Relaxed point defects in AlIn3As2Sb2 (C2)

Each is one defect in a periodic cell, named by the atoms that it adds and removes. Nearby atoms may have rearranged, and its site needn't be the most stable one. Unless it was free, the lattice is the bulk crystal's, which may come from another functional.

One interstitial Sb atom (Al6As12In18Sb13, charge +3), loosely relaxed in r2SCAN+rVV10:
49
Lattice="4.1344 -9.3057 5.5602 4.1344 9.3057 5.5602 -5.5112 0 11.1164" pbc="T T T"
In 1.264 -4.54 4.359
In 1.382 1.534 4.358
As -0.761 0.124 4.913
Al 4.143 -1.735 5.612
Al 4.164 4.482 5.634
Al 3.935 -7.987 5.668
As 2.158 3.202 6.23
As 2.162 -3.008 6.263
In 0.038 -1.545 6.767
In 0.109 4.713 6.872
Sb 4.791 -6.25 7.629
Sb 4.877 -0.064 7.569
Sb 4.825 6.172 7.574
In 2.871 1.758 8.319
In 2.704 -4.467 8.376
In 2.766 7.901 8.411
Sb 0.943 -0.169 9.026
Sb 0.709 -6.254 9.168
Sb 0.724 6.138 9.16
In -1.099 1.435 9.804
In 5.388 -1.497 9.899
As 3.371 -3.055 10.5
As -3.559 0.207 10.464
As 3.355 3.198 10.485
Al 1.365 -7.926 11.117
Al 1.447 -1.696 11.133
Al 1.363 4.503 11.129
As -0.688 -2.839 11.548
As -0.634 3.193 11.804
As 6.154 0.037 11.886
In -2.734 -1.412 12.431
In 4.14 1.624 12.44
In -2.583 4.896 12.681
Sb 2.033 -6.25 13.123
Sb 2.007 -0.043 13.121
Sb 2.027 6.164 13.103
In -0.126 -4.27 13.617
In -0.021 1.708 13.936
In 0.045 7.992 13.875
Sb -2.145 -6.268 14.675
Sb -2.004 -0.084 14.749
Sb -1.955 6.317 14.928
In 2.666 4.665 15.349
In 2.698 -1.556 15.365
Sb 0.582 -6.154 15.924
As 0.593 -3.086 16.013
As 0.607 3.191 16.035
As 3.547 0.045 17.287
In 1.5 1.532 17.87

One interstitial Sb atom (Al6As12In18Sb13, charge -1), relaxed in r2SCAN+rVV10:
49
Lattice="4.1344 -9.3057 5.5602 4.1344 9.3057 5.5602 -5.5112 0 11.1164" pbc="T T T"
In 1.286 -4.579 4.359
In 1.356 1.588 4.434
As -0.738 0.081 4.978
Al 4.099 -7.806 5.58
As 2.038 -2.958 6.316
As 2.244 3.235 6.286
In 0.163 4.769 6.801
In 0.042 -1.403 7.005
Sb 4.71 -0.194 7.399
Sb 4.894 6.151 7.585
Sb 4.833 -6.271 7.712
In 2.795 -4.438 8.392
In 2.862 1.746 8.393
In 2.8 7.847 8.46
Sb 0.739 -6.199 9.156
Sb 0.696 0.145 9.212
Sb 6.448 2.099 9.171
Sb 0.738 6.113 9.182
In -1.414 -4.558 9.821
In 5.465 -1.367 9.876
In -1.505 1.759 9.895
As 3.395 -2.913 10.479
As -3.559 0.223 10.468
As 3.283 3.254 10.556
Al 1.469 -7.837 11.111
Al 1.433 -1.564 11.089
Al 1.302 4.507 11.22
As -0.595 -2.815 11.632
As -0.68 3.258 11.881
As 6.343 0.06 11.955
In -2.708 -1.395 12.382
In 4.249 1.631 12.412
Sb 2.16 -6.182 13.054
Sb 2.101 -0.01 13.144
Sb 2.005 6.226 13.132
In 0.241 -4.241 13.64
In -0.01 1.688 13.903
In -0.018 7.994 13.955
Sb -2.037 -0.084 14.749
Sb -2.056 6.24 14.762
In 2.865 -1.407 15.448
Sb -1.317 -5.219 15.604
As 0.618 3.253 15.948
As 0.802 -2.892 16.014
Al -1.407 -1.937 16.577
Al -1.331 4.552 16.697
As 3.647 0.177 17.368
In 1.402 1.475 17.688
In 1.396 -4.522 18.026

One interstitial Sb atom (Al6As12In18Sb13, charge -3), loosely relaxed in r2SCAN+rVV10:
49
Lattice="4.1344 -9.3057 5.5602 4.1344 9.3057 5.5602 -5.5112 0 11.1164" pbc="T T T"
In 1.234 -4.613 4.431
In 1.345 1.46 4.382
As -0.783 0.009 4.938
Al 4.001 -7.888 5.671
Al 4.19 4.525 5.658
As 2.225 3.168 6.205
As 2.042 -2.986 6.339
In 0.1 4.593 6.765
In -0.041 -1.511 6.958
Sb 4.583 -0.057 7.523
Sb 4.907 6.136 7.637
Sb 4.815 -6.302 7.709
In 2.786 -4.452 8.425
In 2.789 7.827 8.392
In 2.78 1.859 8.458
Sb 0.628 0.152 9.099
Sb 0.779 6.033 9.077
Sb 0.751 -6.238 9.174
In 5.427 -1.455 9.823
In -1.591 1.727 9.843
As 3.339 -2.933 10.525
As -3.646 0.18 10.471
As 3.253 3.298 10.616
Al 1.348 -1.527 11.019
Al 1.376 -7.969 11.123
Al 1.26 4.557 11.198
As -0.651 -2.857 11.49
As -0.678 3.213 11.838
As 6.238 0.021 11.89
In -2.686 -1.448 12.327
In 4.228 1.647 12.423
Sb 2.008 -6.264 12.997
Sb 2.061 0.041 13.081
Sb 1.887 6.209 13.172
In 0.823 -3.74 13.483
In -0.028 1.709 13.942
In -0.152 8.037 13.875
Sb -2.002 -0.174 14.73
Sb -2.039 6.152 14.84
In 2.444 -1.983 14.991
In 2.658 4.637 15.352
Sb -0.631 -4.591 15.641
As 0.604 3.158 16.076
Al -1.368 -2.098 16.517
As 3.564 -0.061 17.103
As 0.991 -2.1 17.157
In 1.422 1.308 17.827
In 1.395 -4.573 17.989
Sb 1.696 2.749 20.266

One interstitial Sb atom (Al6As12In18Sb13, charge +2, atomic moments summing to 0.5 μB), relaxed in r2SCAN+rVV10:
49
Lattice="4.1344 -9.3057 5.5602 4.1344 9.3057 5.5602 -5.5112 0 11.1164" pbc="T T T"
In 1.29 1.549 4.392
As -0.766 -0.006 4.891
Al 4.175 4.518 5.631
Al 4.133 -7.958 5.743
Al 4.093 -1.503 5.851
As 2.196 3.213 6.231
As 2.141 -2.97 6.328
In 0.139 4.723 6.785
In 0.039 -1.502 6.891
Sb 4.753 -6.287 7.692
Sb 4.804 6.059 7.683
Sb 4.836 0.155 7.757
In 2.72 -4.493 8.396
In 2.73 1.866 8.424
In 2.741 7.826 8.37
Sb 0.689 0.079 9.103
Sb 0.639 6.11 9.147
Sb 0.7 -6.293 9.16
In 5.476 -1.505 9.904
In -1.504 1.575 10.026
In 5.307 4.637 10.052
As 3.368 -2.989 10.463
As -3.571 0.07 10.553
As 3.255 3.156 10.653
Al 1.459 -1.566 11.012
Al 1.393 -8.023 11.056
Al 1.283 4.502 11.153
As -0.675 -2.774 11.292
As 6.269 0.047 11.868
As -0.641 3.19 11.88
In -2.748 -1.526 12.502
In 4.164 1.486 12.485
In -2.698 4.587 12.657
In 0.476 -4.579 12.753
Sb 2.315 -6.518 13.044
Sb 1.968 6.219 13.04
Sb 1.983 -0.118 13.169
In -0.012 1.687 13.962
In -0.022 7.969 13.952
Sb -1.183 -3.664 14.802
Sb -2.042 -0.05 14.793
Sb -2.002 6.187 14.811
Sb -2.126 -6.346 14.882
In 2.614 4.623 15.198
In 2.655 -1.547 15.465
As 0.603 3.2 16.045
As 0.614 -2.876 16.52
As 3.519 0.089 17.367
In 1.506 1.664 17.956

One interstitial Sb atom (Al6As12In18Sb13, charge -2, atomic moments summing to 0.5 μB), relaxed in r2SCAN+rVV10:
49
Lattice="4.1344 -9.3057 5.5602 4.1344 9.3057 5.5602 -5.5112 0 11.1164" pbc="T T T"
In 1.327 1.456 4.379
As -0.798 0.004 4.924
Al 4.005 -7.898 5.644
Al 4.198 4.512 5.669
As 2.21 3.179 6.19
As 2.037 -3.004 6.319
In 0.095 4.624 6.718
In -0.034 -1.516 6.937
Sb 4.558 -0.043 7.523
Sb 4.819 -6.315 7.691
Sb 4.894 6.114 7.657
In 2.785 -4.473 8.391
In 2.741 1.869 8.439
In 2.77 7.818 8.377
Sb 0.737 -6.247 9.144
Sb 0.59 0.169 9.073
Sb 0.739 6.018 9.07
In 5.422 -1.44 9.811
In -1.623 1.744 9.844
In 5.394 4.636 9.986
As 3.333 -2.931 10.474
As -3.645 0.16 10.459
As 3.266 3.247 10.618
Al 1.344 -1.528 10.945
Al 1.396 -7.932 11.098
Al 1.278 4.526 11.186
As -0.646 -2.842 11.467
As -0.661 3.192 11.838
As 6.232 0.022 11.876
In -2.706 -1.46 12.329
In 4.192 1.582 12.439
In -2.684 4.709 12.529
Sb 2.022 -6.233 12.987
Sb 2.015 -0.041 13.077
Sb 1.91 6.188 13.153
In 0.77 -3.735 13.488
In -0.038 1.683 13.941
In -0.129 8.001 13.87
Sb -2.334 -6.519 14.668
Sb -2.02 -0.174 14.725
Sb -2.03 6.171 14.882
In 2.58 -1.788 15.208
In 2.658 4.627 15.35
Sb -0.562 -4.539 15.709
As 0.602 3.148 16.058
Al -1.392 -2.041 16.554
As 0.971 -2.143 17.199
As 3.578 0.011 17.155
In 1.38 1.321 17.836

One interstitial In atom (Al6As12In19Sb12, charge +2, atomic moments summing to 0.6 μB), relaxed in r2SCAN+rVV10:
49
Lattice="4.1344 -9.3057 5.5602 4.1344 9.3057 5.5602 -5.5112 0 11.1164" pbc="T T T"
In 1.356 -4.583 4.24
In 1.313 1.651 4.321
As -0.751 0.14 4.905
Al 4.108 4.51 5.581
As 2.146 -2.977 6.192
As 2.152 3.218 6.243
In 0.065 -1.476 6.81
Sb 4.828 0.034 7.544
Sb 4.827 6.194 7.517
Sb 4.836 -6.195 7.554
In 4.919 -3.091 7.766
In 2.46 -4.609 8.359
In 2.726 1.753 8.369
In 2.798 7.929 8.392
Sb 0.726 -0.054 9.109
Sb 0.733 6.176 9.115
Sb 0.504 -6.352 9.206
In -1.42 1.586 9.764
In -1.511 -4.523 9.876
In 5.54 -1.262 10.048
As 3.405 -2.967 10.404
As -3.51 0.139 10.442
As 3.419 3.242 10.442
Al 1.39 -1.686 11.085
Al 1.453 4.549 11.085
Al 1.409 -7.898 11.17
As -0.418 3.086 11.7
As -0.578 -2.975 11.78
As 6.377 0.269 11.948
In -2.671 -1.483 12.334
In -2.43 4.576 12.277
In 4.223 -4.563 12.36
In 4.148 1.622 12.361
Sb 2.074 -6.188 13.087
Sb 2.074 -0.09 13.096
Sb 2.048 6.193 13.094
In 0.012 -4.46 13.89
In 0.071 1.701 13.906
In 0.027 7.989 13.877
Sb -2.076 0.034 14.6
Sb -2.024 -6.222 14.66
Sb -2.01 6.188 14.685
In 2.743 -1.489 15.419
As 0.629 -2.979 16.028
As 0.572 3.234 16
Al -1.317 -7.821 16.644
Al -1.406 -1.586 16.564
As 3.54 0.127 17.33
In 1.491 1.661 17.901

In in place of one As atom (Al6As11In19Sb12, charge -2), relaxed in r2SCAN+rVV10:
48
Lattice="4.1344 -9.3057 5.5602 4.1344 9.3057 5.5602 -5.5112 0 11.1164" pbc="T T T"
In 1.34 -4.638 4.282
In 1.248 1.627 4.301
As -0.781 0.086 4.971
Al 4.105 -1.692 5.542
As 2.148 -3.032 6.224
As 2.152 3.24 6.196
In 0.098 -1.493 6.868
Sb 4.866 -6.193 7.54
Sb 4.827 -0.086 7.519
Sb 4.767 6.14 7.582
In 2.67 -4.59 8.322
In 2.845 1.765 8.296
In 2.682 7.963 8.359
Sb 0.586 -6.293 9.127
Sb 0.844 -0.035 9.128
Sb 0.653 6.16 9.168
In -1.286 1.615 9.809
In -1.465 -4.583 9.89
In 5.367 -1.514 9.912
As 3.289 -3.081 10.402
As -3.352 0.13 10.396
As 3.297 3.284 10.427
Al 1.378 -7.881 11.123
Al 1.39 -1.698 11.133
Al 1.333 4.545 11.129
In 6.38 0.198 11.737
As -0.632 -2.934 11.77
As -0.597 3.195 11.805
In 4.156 1.61 12.291
In 4.195 -4.567 12.384
In -2.764 -1.495 12.384
Sb 2.066 -6.236 13.106
Sb 1.992 -0.014 13.101
Sb 2.061 6.173 13.12
In 0.021 -4.424 13.855
In -0.068 1.688 13.925
In 0.013 7.946 13.906
Sb -1.965 -6.211 14.676
Sb -2.139 -0.05 14.698
Sb -2.047 6.203 14.683
In 2.669 -1.456 15.392
As 0.598 -2.976 16.014
As 0.583 3.19 16.028
Al -1.155 -7.845 16.618
Al -1.37 4.545 16.659
As 3.538 0.112 17.344
In 1.494 -4.546 17.956
In 1.448 1.604 17.969

In in place of one As atom (Al6As11In19Sb12, charge -1, atomic moments summing to 0.5 μB), relaxed in r2SCAN+rVV10:
48
Lattice="4.1344 -9.3057 5.5602 4.1344 9.3057 5.5602 -5.5112 0 11.1164" pbc="T T T"
In 1.357 -4.621 4.302
In 1.272 1.594 4.284
As -0.762 0.083 4.991
Al 4.114 -1.698 5.539
As 2.145 -3.009 6.238
As 2.156 3.245 6.157
In 0.096 -1.479 6.905
Sb 4.815 -0.043 7.487
Sb 4.901 -6.176 7.557
Sb 4.762 6.147 7.603
In 2.703 -4.584 8.297
In 2.822 1.788 8.26
In 2.678 7.934 8.433
Sb 0.654 -6.374 9.029
Sb 0.831 0.006 9.15
Sb 0.659 6.122 9.174
In -1.307 1.655 9.836
In 5.222 -1.432 9.891
As 3.253 -3.089 10.417
As -3.356 0.146 10.416
As 3.332 3.253 10.416
Al 1.389 -7.89 11.11
Al 1.336 -1.717 11.113
Al 1.361 4.525 11.149
As -0.653 -3.001 11.722
In 6.459 0.152 11.782
As -0.59 3.224 11.839
In 4.052 1.492 12.232
In 4.204 -4.583 12.376
In -2.759 -1.526 12.362
Sb 2.069 -6.238 13.092
Sb 1.944 -0.089 13.124
Sb 2.051 6.181 13.12
In 0.047 -4.417 13.846
In -0.073 1.698 13.938
In 0.017 7.983 13.916
Sb -1.959 -6.182 14.66
Sb -2.117 -0.081 14.674
Sb -2.083 6.314 14.755
In 2.684 -1.488 15.428
In 2.705 4.655 15.373
As 0.601 -2.988 16.025
As 0.587 3.21 16.014
Al -1.141 -7.78 16.61
Al -1.372 4.578 16.665
As 3.54 0.124 17.337
In 1.507 -4.489 18.015
In 1.457 1.628 17.963

One interstitial Al atom (Al13As24In36Sb24, charge +3), loosely relaxed in r2SCAN+rVV10:
97
Lattice="1.3789 9.3057 11.1184 -1.3789 9.3057 -11.1184 -13.7801 6.2038 -0.0041" pbc="T T T"
In -5.442 10.924 -9.858
In -12.354 13.977 -9.875
In -2.752 7.954 -8.344
In -9.645 11.052 -8.342
Sb -4.787 12.368 -7.56
Sb -11.781 15.421 -7.542
In -6.936 13.978 -6.809
In -13.869 17.132 -6.805
As -2.157 9.416 -6.215
As -9.04 12.521 -6.218
Al -4.124 10.743 -5.565
Al -11.022 13.813 -5.556
As -6.105 9.439 -4.909
As -13.009 12.529 -4.907
As -6.091 15.618 -4.93
As -13.028 18.733 -4.895
In -1.311 7.823 -4.296
In -8.189 10.923 -4.304
In -1.315 14.044 -4.269
In -8.163 17.069 -4.256
Sb -3.451 6.184 -3.562
Sb -3.46 12.394 -3.585
Sb -10.376 15.512 -3.608
Sb -10.35 9.312 -3.547
In -5.497 7.957 -2.805
In -12.434 11.047 -2.802
In -5.498 14.15 -2.792
In -12.413 17.267 -2.766
Sb -0.67 3.069 -1.989
Sb -7.532 6.2 -1.958
Sb -0.676 9.291 -2.002
Sb -7.562 12.409 -2.01
Sb -0.67 15.493 -1.98
Sb -7.561 18.617 -2.019
In -2.817 4.714 -1.271
In -9.745 7.762 -1.314
In -2.817 10.94 -1.297
In -9.697 14.062 -1.301
In -2.81 17.142 -1.267
In -9.723 20.232 -1.264
As -4.896 3.219 -0.656
As -4.884 9.427 -0.676
As -11.806 12.583 -0.726
As -4.924 15.642 -0.682
As -11.802 18.74 -0.657
As -11.814 6.312 -0.635
Al -6.825 10.773 -0.067
Al -0.017 1.427 -0.008
Al -6.886 4.503 -0.009
Al -0.018 7.651 -0.017
Al -6.888 16.974 -0.019
Al -13.779 20.054 -0.004
As -1.974 6.322 0.646
As -1.971 12.507 0.646
As -8.878 15.671 0.613
As -8.828 9.466 0.717
As -1.984 18.729 0.662
As -8.869 21.826 0.652
In -4.047 7.832 1.237
In -11.107 10.945 1.176
In -3.908 14.167 1.218
In -10.951 17.171 1.277
Sb -13.1 15.506 1.949
Sb -6.127 6.114 1.975
Sb -13.144 9.257 2.001
Sb -6.196 12.429 2.024
Sb -6.222 18.603 1.971
Sb -13.129 21.675 1.995
In -1.396 4.855 2.767
In -8.264 7.689 2.778
Al -8.264 10.839 2.772
In -1.363 11.073 2.792
In -8.268 14.308 2.776
Sb -3.381 9.26 3.549
Sb -10.336 12.431 3.526
Sb -3.433 15.5 3.602
Sb -10.311 18.604 3.582
In -12.616 14.168 4.33
In -5.576 17.172 4.274
In -12.467 20.237 4.293
In -5.423 10.946 4.378
As -7.699 9.468 4.834
As -0.772 6.305 4.9
As -0.766 12.528 4.909
As -7.649 15.671 4.936
Al -2.738 7.64 5.566
Al -9.708 10.772 5.616
Al -2.73 13.849 5.569
Al -9.641 16.973 5.569
As -11.6 15.64 6.233
As -4.723 12.582 6.278
In 0.061 10.925 6.829
In -6.834 14.062 6.851
Sb -2.079 9.276 7.547
Sb -8.968 12.408 7.558
In -11.032 14.151 8.347
In -4.102 11.048 8.354

One interstitial In atom (Al12As24In37Sb24, charge +3), relaxed in r2SCAN+rVV10:
97
Lattice="1.3789 9.3057 11.1184 -1.3789 9.3057 -11.1184 -13.7801 6.2038 -0.0041" pbc="T T T"
In -5.592 10.9 -9.955
In -12.32 14.012 -9.881
In -9.668 11.038 -8.357
In -2.758 10.863 -8.34
Sb -4.933 12.461 -7.557
Sb -11.654 15.439 -7.572
In -7.18 14.2 -6.763
In -13.703 17.106 -6.728
As -2.171 9.377 -6.169
As -9.064 12.482 -6.212
Al -4.195 10.748 -5.482
Al -11.019 13.823 -5.546
As -6.143 9.406 -4.891
As -12.975 12.476 -4.92
As -6.094 15.627 -4.871
As -12.987 18.758 -4.845
In -8.212 10.912 -4.27
In -1.315 14.03 -4.27
In -8.204 17.122 -4.285
In -1.243 7.696 -4.167
Sb -3.494 6.171 -3.594
Sb -10.348 9.254 -3.585
Sb -10.342 15.468 -3.577
Sb -3.454 12.391 -3.55
In -5.521 7.942 -2.767
In -12.381 11.006 -2.788
In -5.541 14.108 -2.769
In -12.364 17.238 -2.762
Sb -0.683 3.081 -2.011
Sb -7.557 6.164 -2.005
Sb -0.654 9.301 -1.977
Sb -7.58 12.361 -1.979
Sb -0.64 15.479 -1.968
Sb -7.568 18.57 -1.987
In -2.898 16.998 -1.391
In -2.819 4.725 -1.289
In -9.699 7.806 -1.296
In -2.829 10.908 -1.258
In -9.709 14.029 -1.272
In -9.717 20.211 -1.272
As -4.923 3.247 -0.72
As -11.768 6.3 -0.679
As -4.902 9.41 -0.66
As -11.818 12.529 -0.69
As -11.791 18.713 -0.652
As -4.95 15.578 -0.639
Al -13.718 7.641 -0.086
Al -6.912 4.522 -0.021
Al 0 7.644 0.011
Al -6.874 10.724 -0.007
Al -0.004 13.795 -0.005
Al -6.918 16.917 -0.014
As -1.992 6.334 0.621
As -8.844 9.385 0.637
As -1.961 18.681 0.607
As -8.869 21.813 0.644
As -1.981 12.501 0.659
As -8.883 15.608 0.661
In -10.731 11.099 1.201
In -4.064 7.837 1.274
In -4.086 13.959 1.251
In -10.959 17.111 1.264
Sb -6.227 6.189 1.943
Sb -12.986 9.355 1.986
Sb -6.24 12.351 1.992
Sb -13.11 15.481 1.987
Sb -6.261 18.537 2.003
Sb -13.028 21.609 1.974
In -1.38 4.959 2.777
In -8.266 7.958 2.793
In -1.381 11.029 2.779
In -8.255 14.145 2.776
In -1.378 16.99 2.779
Sb -3.428 9.275 3.573
Sb -10.309 12.388 3.615
Sb -3.508 15.407 3.578
Sb -10.301 18.554 3.561
In -5.577 10.913 4.289
In -12.47 14.038 4.283
In -5.6 17.114 4.315
In -12.454 20.165 4.302
As -0.761 6.329 4.936
As -7.652 9.408 4.909
As -0.775 12.499 4.899
As -7.669 15.606 4.903
Al -2.754 7.639 5.547
Al -9.644 16.922 5.55
Al -9.617 10.722 5.573
Al -2.753 13.795 5.56
As -4.745 12.513 6.207
As -11.621 15.617 6.21
In 0.077 10.902 6.812
In -6.826 14.009 6.819
Sb -2.1 9.298 7.535
Sb -8.966 12.369 7.553
In -4.172 11.033 8.312
In -11.01 14.141 8.314

Sb in place of one Al atom (Al11As24In36Sb25, charge +2), relaxed in r2SCAN+rVV10:
96
Lattice="1.3789 9.3057 11.1184 -1.3789 9.3057 -11.1184 -13.7801 6.2038 -0.0041" pbc="T T T"
In -5.527 10.972 -9.826
In -12.322 13.972 -9.791
In -2.729 7.882 -8.268
In -9.644 11.035 -8.336
Sb -4.809 12.37 -7.531
Sb -11.658 15.476 -7.546
In -6.962 14.025 -6.818
In -13.816 17.046 -6.755
As -2.16 9.409 -6.195
As -9.036 12.512 -6.223
Al -11.009 13.824 -5.554
Al -4.139 10.729 -5.541
As -6.115 9.409 -4.902
As -13.008 12.523 -4.921
As -6.114 15.619 -4.902
As -13.002 18.725 -4.898
In -1.31 7.807 -4.271
In -8.192 10.923 -4.299
In -1.326 13.997 -4.298
In -8.201 17.115 -4.301
Sb -3.461 6.161 -3.573
Sb -10.348 9.272 -3.594
Sb -3.468 12.37 -3.56
Sb -10.348 15.478 -3.579
In -5.51 7.944 -2.777
In -12.331 11.085 -2.805
In -5.516 14.14 -2.787
In -12.392 17.237 -2.78
Sb -0.755 3.184 -2.125
Sb -7.554 6.156 -2.005
Sb -0.664 9.276 -1.991
Sb -7.557 12.372 -1.998
Sb -0.674 15.454 -1.993
Sb -7.565 18.569 -1.995
In -9.635 7.878 -1.295
In -2.813 10.913 -1.265
In -9.688 14.033 -1.283
In -2.841 17.075 -1.331
In -9.714 20.207 -1.268
In -2.917 4.775 -1.205
As -4.949 3.212 -0.668
As -11.674 6.241 -0.715
As -4.896 9.415 -0.663
As -11.794 12.544 -0.675
As -4.914 15.607 -0.655
As -11.798 18.717 -0.663
Al -6.914 4.541 0.01
Sb -13.778 7.68 -0.005
Al -6.859 10.748 -0.011
Al -13.776 13.85 -0.005
Al -6.89 16.93 -0.011
Al -13.779 20.018 -0.007
As -1.978 6.341 0.67
As -8.826 9.421 0.663
As -1.979 12.516 0.655
As -8.867 15.621 0.652
As -2.099 18.651 0.709
As -8.87 21.808 0.652
In -10.861 10.979 1.203
In -4.081 7.835 1.276
In -4.067 14.005 1.26
In -10.956 17.112 1.252
Sb -6.21 6.168 1.991
Sb -6.216 12.375 1.992
Sb -13.109 15.483 1.983
Sb -6.226 18.554 1.994
Sb -13.108 21.658 1.985
Sb -13.022 9.387 2.12
In -1.45 4.879 2.8
In -8.237 7.946 2.79
In -1.384 11.036 2.77
In -8.262 14.143 2.765
Sb -3.427 9.278 3.574
Sb -10.314 12.369 3.568
Sb -3.438 15.458 3.569
Sb -10.313 18.571 3.551
In -5.575 10.92 4.291
In -12.468 14.013 4.265
In -5.575 17.112 4.302
In -12.453 20.204 4.291
As -0.766 6.318 4.914
As -7.655 9.42 4.904
As -0.772 12.52 4.893
As -7.667 15.615 4.891
Al -2.765 7.62 5.545
Al -9.641 10.719 5.548
Al -9.64 16.934 5.536
Al -2.756 13.821 5.562
As -4.741 12.525 6.211
As -11.616 15.614 6.191
In 0.039 10.842 6.751
In -6.832 14.017 6.807
Sb -2.119 9.273 7.539
Sb -8.961 12.356 7.542
In -4.169 11.042 8.323
In -11.052 14.086 8.264

Sb in place of one In atom (Al12As24In35Sb25, charge +2), relaxed in r2SCAN+rVV10:
96
Lattice="1.3789 9.3057 11.1184 -1.3789 9.3057 -11.1184 -13.7801 6.2038 -0.0041" pbc="T T T"
In -5.446 10.909 -9.87
In -12.327 14.028 -9.854
In -2.733 7.955 -8.346
In -9.646 11.042 -8.331
Sb -4.799 12.366 -7.568
Sb -11.686 15.486 -7.539
In -6.949 13.985 -6.822
In -13.842 17.127 -6.828
As -2.145 9.419 -6.219
As -9.038 12.511 -6.2
Al -4.124 10.734 -5.572
Al -11.012 13.834 -5.558
As -6.102 9.43 -4.9
As -12.997 12.528 -4.906
As -6.109 15.59 -4.899
As -12.978 18.729 -4.916
In -1.325 7.797 -4.312
In -8.193 10.911 -4.276
In -1.301 14.031 -4.308
In -8.159 17.086 -4.238
Sb -3.48 6.138 -3.579
Sb -10.35 9.283 -3.569
Sb -3.441 12.374 -3.586
Sb -10.357 15.493 -3.577
In -5.509 7.929 -2.807
In -12.399 11.051 -2.788
In -5.487 14.118 -2.771
In -12.411 17.252 -2.783
Sb -0.66 3.08 -1.984
Sb -7.543 6.158 -2.003
Sb -0.669 9.257 -2.009
Sb -7.547 12.382 -1.957
Sb -0.666 15.476 -2
Sb -7.573 18.577 -1.962
In -2.814 4.711 -1.265
In -9.716 7.79 -1.298
In -2.801 10.913 -1.291
In -9.709 14.027 -1.27
In -2.812 17.101 -1.237
In -9.722 20.224 -1.241
As -4.905 3.213 -0.676
As -11.797 6.313 -0.656
As -4.891 9.412 -0.686
As -11.797 12.532 -0.669
As -4.921 15.608 -0.651
As -11.8 18.711 -0.656
Al -6.891 4.51 -0.016
Al -13.776 7.631 -0.007
Al -0.001 7.635 -0.011
Al -6.894 10.662 -0.027
Al -6.891 16.931 0.025
Al -13.761 20.054 -0.011
As -8.887 9.403 0.634
As -1.968 12.527 0.627
As -1.975 6.32 0.664
As -8.871 15.612 0.664
As -1.974 18.727 0.655
As -8.866 21.827 0.667
In -4.099 7.779 1.206
In -10.977 10.911 1.239
In -4.006 14.054 1.271
In -10.968 17.117 1.274
Sb -6.235 12.403 1.948
Sb -6.207 6.137 1.99
Sb -13.11 9.27 1.986
Sb -13.124 15.464 1.994
Sb -6.219 18.59 1.989
Sb -13.099 21.69 1.987
In -8.264 7.9 2.706
In -1.38 4.828 2.777
In -1.324 11.114 2.756
In -8.327 14.175 2.822
Sb -3.366 9.259 3.535
Sb -10.34 12.37 3.548
Sb -3.421 15.507 3.57
Sb -10.313 18.579 3.562
Sb -5.559 10.908 4.272
In -12.476 14.032 4.308
In -5.57 17.152 4.291
In -12.441 20.241 4.283
As -0.791 6.332 4.885
As -7.649 9.382 4.896
As -0.743 12.52 4.908
As -7.657 15.652 4.901
Al -2.721 13.836 5.501
Al -2.763 7.614 5.621
Al -9.649 10.786 5.558
Al -9.649 16.956 5.559
As -4.745 12.526 6.228
As -11.615 15.627 6.217
In 0.086 10.922 6.84
In -6.893 14.038 6.822
Sb -2.054 9.262 7.569
Sb -8.99 12.371 7.573
In -11.038 14.156 8.344
In -4.116 10.977 8.374

In in place of one Sb atom (Al12As24In37Sb23, charge -2), relaxed in r2SCAN+rVV10:
96
Lattice="1.3789 9.3057 11.1184 -1.3789 9.3057 -11.1184 -13.7801 6.2038 -0.0041" pbc="T T T"
In -5.442 10.936 -9.856
In -12.338 14.017 -9.86
In -2.76 7.931 -8.325
In -9.647 11.043 -8.346
Sb -4.799 12.396 -7.556
Sb -11.685 15.476 -7.558
In -6.954 14.054 -6.84
In -13.841 17.114 -6.832
As -2.154 9.418 -6.207
As -9.038 12.53 -6.229
Al -4.136 10.749 -5.568
Al -11.01 13.851 -5.555
As -6.12 9.421 -4.94
As -12.984 12.543 -4.887
As -6.112 15.596 -4.867
As -13.006 18.69 -4.883
In -1.315 7.818 -4.277
In -8.204 10.919 -4.307
In -1.303 13.984 -4.278
In -8.192 17.141 -4.33
Sb -3.467 6.178 -3.563
Sb -10.351 9.269 -3.575
Sb -3.474 12.366 -3.553
Sb -10.328 15.484 -3.564
In -5.521 7.959 -2.798
In -12.404 11.036 -2.776
In -5.538 14.124 -2.759
In -12.401 17.219 -2.766
Sb -0.671 3.047 -2.012
Sb -7.563 6.181 -1.986
Sb -0.678 9.267 -1.97
Sb -7.573 12.344 -1.979
Sb -0.664 15.5 -2.002
Sb -7.541 18.593 -2.017
In -2.801 4.713 -1.263
In -9.701 7.829 -1.254
In -9.702 14.013 -1.263
In -9.708 20.212 -1.286
In -2.84 10.912 -1.239
In -2.816 17.143 -1.248
As -4.909 3.221 -0.669
As -11.795 6.322 -0.665
As -4.923 9.392 -0.675
As -11.792 12.513 -0.655
As -4.895 15.617 -0.652
As -11.799 18.725 -0.661
Al -6.894 4.531 0.008
Al -13.774 7.642 -0.001
Al -6.871 10.731 0.015
Al -13.774 13.822 0.018
Al -6.876 16.944 -0.028
Al -13.777 20.058 -0.025
As -1.992 6.321 0.637
As -1.95 12.536 0.642
As -8.855 15.64 0.64
As -8.875 21.815 0.64
As -8.858 9.418 0.675
As -1.966 18.734 0.684
In -10.948 10.916 1.274
In -4.072 13.976 1.254
In -10.969 17.098 1.257
In -4.02 7.926 1.36
Sb -6.189 6.182 1.954
Sb -13.11 9.282 1.992
Sb -6.22 12.356 2.03
Sb -13.147 15.518 1.974
Sb -6.214 18.585 1.97
Sb -13.105 21.679 1.992
In -1.376 4.876 2.77
In -8.233 7.933 2.797
In -1.536 11.008 2.808
In -8.258 14.137 2.754
Sb -10.323 12.387 3.572
Sb -3.426 15.458 3.557
Sb -10.321 18.587 3.552
In -3.379 9.205 3.657
In -5.468 10.802 4.284
In -12.495 14.031 4.255
In -5.575 17.11 4.267
In -12.459 20.242 4.319
As -0.743 6.275 4.938
As -7.693 9.454 4.902
As -0.756 12.55 4.879
As -7.672 15.623 4.89
Al -2.746 7.594 5.547
Al -9.651 16.945 5.542
Al -9.677 10.722 5.56
Al -2.747 13.832 5.57
As -4.754 12.545 6.195
As -11.634 15.633 6.188
In 0.035 10.919 6.791
In -6.82 14.031 6.826
Sb -8.979 12.382 7.54
Sb -2.086 9.251 7.56
In -4.118 11.065 8.299
In -11.027 14.164 8.314
